Relaxed point defects in FeCoB (P4/mbm)

Each is one defect in a periodic cell, named by the atoms that it adds and removes. Nearby atoms may have rearranged, and its site needn't be the most stable one. Unless it was free, the lattice is the bulk crystal's, which may come from another functional.

Cu in place of one Fe atom (B32Co32CuFe31, net moment 116.4 μB), relaxed in r2SCAN:
96
Lattice="-10.1169 0 0 5.0585 5.0585 8.3151 0 20.2339 16.6301" pbc="T T T"
Co -4.214 1.675 2.077
Co 0.845 1.676 2.082
B -7.59 2.541 3.067
B -2.533 2.527 3.064
Fe -4.221 3.365 4.158
Fe 0.828 3.356 4.154
Fe -6.755 4.231 4.163
Fe -1.694 4.226 4.154
B -0.007 5.062 5.243
B -5.059 5.053 5.251
Co -3.364 4.227 6.236
Co 1.67 4.197 6.236
Co -6.76 5.885 6.239
Co -1.695 5.905 6.229
Co -4.213 6.735 6.235
Co 0.843 6.733 6.24
B -5.055 5.054 7.214
B -0.013 5.069 7.248
B -7.591 7.59 7.214
B -2.519 7.596 7.186
Fe -3.37 5.899 8.316
Fe 1.698 5.892 8.316
Fe -5.908 6.737 8.315
Fe -0.854 6.773 8.316
Cu -4.204 8.441 8.317
Fe 0.84 8.417 8.316
Fe -6.746 9.275 8.316
Fe -1.691 9.29 8.316
B -2.52 7.596 9.447
B 2.527 7.59 9.418
B -5.049 10.125 9.448
B 0.013 10.11 9.398
Co -0.842 8.446 10.401
Co 4.206 8.431 10.397
Co -3.334 9.312 10.417
Co 1.698 9.28 10.396
Co -6.741 10.95 10.403
Co -1.663 10.982 10.396
Co -9.271 11.807 10.393
Co -4.199 11.803 10.401
B -5.046 10.113 11.383
B 0.014 10.116 11.392
B -7.582 12.637 11.387
B -2.529 12.659 11.391
Fe -3.355 10.949 12.478
Fe 1.699 10.951 12.478
Fe -5.888 11.816 12.474
Fe -0.832 11.813 12.477
Fe -4.221 13.482 12.473
Fe 0.828 13.473 12.478
Fe -6.754 14.348 12.469
Fe -1.695 14.343 12.478
B -2.534 12.643 13.568
B 2.526 12.66 13.565
B -5.045 15.175 13.556
B 0.014 15.171 13.564
Co -5.901 13.504 14.546
Co -0.852 13.49 14.55
Co 1.725 14.371 14.532
Co -1.681 16.008 14.544
Co -9.258 16.861 14.546
Co -3.36 14.338 14.551
Co -6.722 16.041 14.551
Co -4.212 16.866 14.554
B -5.045 15.168 15.549
B 0.009 15.184 15.5
B -7.594 17.717 15.549
B -2.517 17.689 15.562
Fe -3.352 15.999 16.631
Fe 1.704 16.011 16.631
Fe -0.813 16.848 16.631
Fe -5.89 16.873 16.631
Fe -4.225 18.537 16.631
Fe 0.83 18.543 16.631
Fe -6.763 19.409 16.631
Fe -1.696 19.401 16.631
B -2.517 17.689 17.7
B 2.523 17.717 17.714
B -5.073 20.244 17.7
B 0.004 20.23 17.733
Co -5.896 18.55 18.708
Co -0.853 18.548 18.707
Co -3.39 19.372 18.711
Co 1.693 19.402 18.711
Co -6.753 21.08 18.718
Co -1.702 21.06 18.708
B -5.067 20.238 19.703
B -0.001 20.229 19.695
Fe -3.355 21.066 20.784
Fe 1.698 21.068 20.784
Fe -5.888 21.933 20.789
Fe -0.832 21.931 20.785
B -2.529 22.776 21.872
B 2.534 22.753 21.875
Co -0.839 23.61 22.869
Co 4.206 23.606 22.87

Cu in place of one Co atom (B32Co31CuFe32, net moment 116.9 μB), relaxed in r2SCAN:
96
Lattice="-10.1169 0 0 5.0585 5.0585 8.3151 0 20.2339 16.6301" pbc="T T T"
Co -9.273 1.701 2.079
Co -4.219 1.682 2.079
B -7.59 2.545 3.111
B -2.534 2.53 3.061
Fe -4.228 3.359 4.154
Fe 0.825 3.372 4.158
Fe -6.75 4.235 4.161
Fe -1.697 4.226 4.16
B -5.055 5.057 5.256
B -0.002 5.059 5.26
Co -3.362 4.226 6.239
Co 1.695 4.224 6.236
Co -6.75 5.896 6.236
Co -1.691 5.897 6.242
Co -9.263 6.739 6.233
Co -4.206 6.736 6.239
B -5.058 5.06 7.229
B 0.011 5.059 7.239
B -7.589 7.591 7.216
B -2.529 7.599 7.239
Fe -3.362 5.895 8.315
Fe 1.706 5.897 8.311
Fe -0.838 6.75 8.312
Fe -5.894 6.758 8.314
Fe -4.233 8.43 8.315
Fe 0.83 8.418 8.318
Fe -6.755 9.285 8.313
Fe -1.691 9.294 8.311
B -2.532 7.604 9.361
B 2.525 7.588 9.412
B -5.06 10.116 9.411
B 0.001 10.112 9.412
Co -0.847 8.427 10.394
Co 4.221 8.418 10.394
Co -3.374 9.262 10.394
Co 1.681 9.268 10.394
Co -6.739 10.965 10.394
Co -1.678 10.971 10.394
Co -4.221 11.808 10.394
Co 0.83 11.808 10.394
B -5.06 10.116 11.377
B 0.001 10.112 11.376
B -7.588 12.645 11.377
B -2.527 12.644 11.384
Fe -3.364 10.949 12.473
Fe 1.697 10.95 12.475
Fe -5.893 11.811 12.476
Fe -0.83 11.811 12.473
Fe -4.231 13.473 12.48
Fe 0.843 13.471 12.473
Fe -6.756 14.341 12.473
Fe -1.693 14.342 12.473
B 0.011 15.176 13.549
B -2.527 12.646 13.558
B 2.53 12.645 13.575
B -5.058 15.177 13.558
Co -5.907 13.5 14.548
Co -0.851 13.498 14.549
Co -3.362 14.343 14.548
Co -1.691 16.014 14.546
Co -4.206 16.853 14.549
Co 1.695 14.341 14.551
Co -6.75 16.013 14.551
Co -9.263 16.856 14.555
B -5.055 15.174 15.531
B -0.002 15.176 15.527
B -7.586 17.705 15.545
B -2.528 17.703 15.527
Fe -3.361 16.008 16.628
Fe 1.695 16.007 16.629
Fe -5.888 16.869 16.629
Fe -0.835 16.87 16.627
Fe -4.216 18.53 16.63
Fe 0.827 18.532 16.622
Fe -6.751 19.401 16.63
Fe -1.698 19.399 16.629
B -2.53 17.703 17.726
B 2.532 17.703 17.719
B -5.042 20.231 17.676
B -0.002 20.236 17.719
Co -5.886 18.549 18.709
Co -0.838 18.542 18.709
Co 1.638 19.342 18.709
Co -3.384 19.389 18.709
Cu -6.783 21.038 18.709
Co -1.675 21.085 18.709
B -5.042 20.231 19.742
B -0.002 20.236 19.699
Fe -3.352 21.072 20.791
Fe 1.696 21.07 20.788
Fe -5.897 21.925 20.79
Fe -0.836 21.933 20.789
B -2.53 22.766 21.887
B 2.53 22.774 21.864
Co -5.907 23.617 22.87
Co -0.851 23.615 22.869

Cu in place of one B atom (B31Co32CuFe32, net moment 120 μB), relaxed in r2SCAN:
96
Lattice="-10.1169 0 0 5.0585 5.0585 8.3151 0 20.2339 16.6301" pbc="T T T"
Co -4.251 1.68 2.079
Co -9.198 1.819 2.148
B -7.551 2.564 3.121
B -2.56 2.567 3.119
Fe -4.243 3.379 4.167
Fe 0.832 3.381 4.164
Fe -6.737 4.247 4.167
Fe -1.686 4.236 4.163
B -5.056 5.06 5.308
B 0.003 5.06 5.269
Co -3.365 4.209 6.241
Co 1.673 4.21 6.232
Co -6.746 5.91 6.241
Co -1.668 5.91 6.232
Co 0.831 6.747 6.239
Co -4.22 6.762 6.239
B -5.056 5.06 7.232
B -7.615 7.61 7.154
B -2.506 7.62 7.154
B 0.003 5.06 7.266
Fe 1.715 5.915 8.317
Fe -3.259 5.968 8.277
Fe -0.835 6.783 8.309
Fe -5.965 6.859 8.278
Fe -4.203 8.407 8.316
Fe 0.837 8.427 8.306
Fe -6.779 9.282 8.309
Fe -1.688 9.282 8.306
B -5.056 10.118 9.347
B -2.504 7.623 9.447
B 2.496 7.616 9.448
B 0.003 10.118 9.391
Co -0.839 8.441 10.395
Co -5.916 8.454 10.393
Co -3.376 9.312 10.395
Co 1.684 9.286 10.396
Co -6.736 10.924 10.395
Co -1.679 10.951 10.396
Co -4.195 11.782 10.393
Co 0.844 11.796 10.395
B -5.056 10.118 11.379
B 0.003 10.118 11.367
B -7.619 12.615 11.436
B -2.493 12.611 11.434
Fe -3.368 10.942 12.478
Fe 1.684 10.931 12.482
Fe -5.885 11.798 12.479
Fe -0.811 11.799 12.483
Fe -4.229 13.463 12.466
Fe 0.827 13.487 12.479
Fe -1.678 14.343 12.477
Fe -6.77 14.352 12.465
B -2.526 12.642 13.536
B 2.527 12.645 13.537
B -5.056 15.177 13.516
B 0.003 15.177 13.58
Co -5.885 13.489 14.531
Co -0.834 13.494 14.547
Co -3.382 14.334 14.533
Co -6.73 16.02 14.533
Co -4.226 16.865 14.531
Co 0.84 16.859 14.547
Co 1.675 14.335 14.553
Co -1.67 16.019 14.553
B -5.056 15.177 15.521
B -7.556 17.685 15.469
B -2.548 17.676 15.468
B 0.003 15.177 15.581
Fe -3.365 16.013 16.621
Fe 1.726 16.013 16.624
Fe -5.891 16.868 16.621
Fe -0.851 16.888 16.631
Fe 0.912 18.436 16.593
Fe -4.218 18.512 16.624
Fe -1.795 19.327 16.592
Fe -6.768 19.38 16.632
B -5.056 20.235 17.662
Cu 0.003 20.235 17.71
B -2.549 17.672 17.763
B 2.568 17.68 17.763
Co -5.861 18.557 18.709
Co -3.388 19.378 18.708
Co -6.724 21.093 18.708
Co -0.914 18.417 18.778
Co 1.824 19.32 18.778
Co -1.818 21.151 18.778
B -5.056 20.235 19.695
B 0.003 20.235 19.777
Fe -3.376 21.07 20.792
Fe 1.717 21.06 20.78
Fe -5.88 21.925 20.794
Fe -0.824 21.95 20.781
B -2.527 22.771 21.851
B 2.537 22.767 21.852
Co -0.826 23.607 22.869
Co 4.225 23.591 22.869
